Relaxed structures: P63/mmc AlTi4N3(0001) on Fm-3m Cu(111)

3 cells of AlTi4N3(0001) on 4 of Cu(111), with [01-10] along [10-1]; the film is strained by −2.1% and −2.1% in the plane and +1.5% along its normal. The learned potential PET-MAD placed the film on the substrate, for up to three pairs of terminations. DFT then relaxed up to 6 Å on each side of the interface, with the rest of the substrate held and the rest of the film rigid, and the same atoms of each slab alone.

The interface (3 Al, 24 Cu, 9 N and 12 Ti atoms), relaxed in r2SCAN+rVV10:
48
Lattice="5.0479 0 0 -2.5239 4.3716 0 0 0 35.84" pbc="T T F"
Cu 1.262 0.724 6.935
Cu 3.787 0.724 6.935
Cu 0.001 2.909 6.935
Cu 2.525 2.909 6.935
Cu 0 1.452 8.962
Cu 2.524 1.452 8.962
Cu -1.262 3.638 8.962
Cu 1.262 3.638 8.962
Cu 0.005 0.002 10.995
Cu 2.529 0.002 10.995
Cu -1.257 2.188 10.995
Cu 1.267 2.188 10.995
Cu 1.278 0.722 13.045
Cu 3.799 0.73 13.042
Cu 0.019 2.907 13.036
Cu 2.537 2.917 13.035
Cu 0.018 1.432 15.105
Cu 2.539 1.487 15.089
Cu -1.217 3.616 15.087
Cu 1.27 3.635 15.089
Cu 2.549 0.119 17.13
Cu 2.576 4.215 17.125
Cu -1.195 2.153 17.225
Cu 1.187 2.194 17.195
Ti -0.119 0.731 19.419
Ti 2.428 2.148 19.424
Ti -0.114 3.564 19.421
N 3.249 0.676 20.57
N 0.739 2.141 20.592
N -1.799 3.609 20.567
Ti 1.57 0.682 21.795
Ti -0.957 2.142 21.799
Ti 1.573 3.599 21.795
N -0.112 0.684 23.074
N 2.41 2.142 23.075
N -0.113 3.598 23.074
Ti 3.249 0.681 24.336
Ti 0.725 2.139 24.336
Ti -1.799 3.596 24.336
N 1.57 0.681 25.552
N -0.954 2.138 25.552
N 1.57 3.595 25.552
Ti -0.112 0.68 26.728
Ti 2.412 2.137 26.728
Ti -0.112 3.594 26.728
Al 3.259 0.675 28.965
Al 0.735 2.132 28.965
Al -1.789 3.59 28.965

The strained slab of P63/mmc AlTi4N3(0001) alone (3 Al, 9 N and 12 Ti atoms), relaxed in r2SCAN+rVV10:
24
Lattice="5.0479 0 0 -2.5239 4.3716 0 0 0 23.04" pbc="T T F"
Ti -0.114 0.695 6.77
Ti 2.41 2.152 6.77
Ti -0.114 3.61 6.77
N 3.251 0.696 7.914
N 0.727 2.153 7.914
N -1.797 3.61 7.914
Ti 1.57 0.698 9.135
Ti -0.954 2.155 9.135
Ti 1.57 3.612 9.135
N -0.113 0.697 10.418
N 2.411 2.155 10.418
N -0.113 3.612 10.418
Ti 3.25 0.696 11.675
Ti 0.726 2.153 11.675
Ti -1.798 3.61 11.675
N 1.571 0.695 12.891
N -0.953 2.152 12.891
N 1.57 3.61 12.891
Ti -0.111 0.694 14.067
Ti 2.413 2.151 14.067
Ti -0.111 3.608 14.067
Al 3.259 0.69 16.304
Al 0.735 2.147 16.304
Al -1.789 3.604 16.304

The interface (3 Al, 24 Cu, 9 N and 12 Ti atoms), relaxed in r2SCAN+rVV10:
48
Lattice="5.0479 0 0 -2.5239 4.3716 0 0 0 35.84" pbc="T T F"
Cu 1.262 0.724 6.984
Cu 3.787 0.724 6.984
Cu 0.001 2.909 6.984
Cu 2.525 2.909 6.984
Cu 0 1.452 9.012
Cu 2.524 1.452 9.012
Cu -1.262 3.638 9.012
Cu 1.262 3.638 9.012
Cu 0.005 0.002 11.044
Cu 2.529 0.002 11.044
Cu -1.257 2.188 11.044
Cu 1.267 2.188 11.044
Cu 1.283 0.731 13.085
Cu 3.794 0.724 13.097
Cu 0.002 2.91 13.084
Cu 2.529 2.916 13.105
Cu 0.022 1.442 15.114
Cu 1.225 3.62 15.15
Cu -1.252 3.664 15.133
Cu 2.56 1.468 15.168
Cu 2.45 4.339 17.125
Cu 1.314 2.15 17.247
Cu -1.15 2.251 17.167
Cu 2.502 0.064 17.321
Al 0.708 0.266 19.355
Al 3.111 1.659 19.359
Al 0.622 3.18 19.37
Ti 2.323 0.245 21.61
Ti -0.207 1.703 21.587
Ti 2.323 3.163 21.587
N 4.007 0.251 22.763
N 1.481 1.71 22.762
N -1.042 3.164 22.763
Ti 0.637 0.251 23.981
Ti 3.165 1.709 23.981
Ti 0.641 3.164 23.981
N 2.325 0.254 25.253
N -0.199 1.712 25.253
N 2.325 3.169 25.253
Ti 4.004 0.255 26.514
Ti 1.48 1.712 26.514
Ti -1.044 3.17 26.514
N 0.637 0.255 27.759
N 3.161 1.712 27.759
N 0.637 3.169 27.759
Ti 2.317 0.252 28.925
Ti -0.207 1.709 28.925
Ti 2.317 3.166 28.925

The strained slab of P63/mmc AlTi4N3(0001) alone (3 Al, 9 N and 12 Ti atoms), relaxed in r2SCAN+rVV10:
24
Lattice="5.0479 0 0 -2.5239 4.3716 0 0 0 23.04" pbc="T T F"
Al 0.629 0.247 6.735
Al 3.153 1.704 6.735
Al 0.629 3.161 6.735
Ti 2.306 0.252 8.973
Ti -0.218 1.709 8.972
Ti 2.306 3.167 8.972
N 3.99 0.253 10.148
N 1.466 1.711 10.148
N -1.058 3.167 10.148
Ti 0.624 0.254 11.365
Ti 3.148 1.71 11.365
Ti 0.624 3.167 11.365
N 2.31 0.253 12.633
N -0.214 1.71 12.633
N 2.31 3.167 12.633
Ti 3.989 0.254 13.894
Ti 1.465 1.711 13.894
Ti -1.059 3.168 13.894
N 0.623 0.253 15.139
N 3.147 1.71 15.139
N 0.623 3.167 15.139
Ti 2.302 0.25 16.305
Ti -0.222 1.707 16.305
Ti 2.302 3.164 16.305
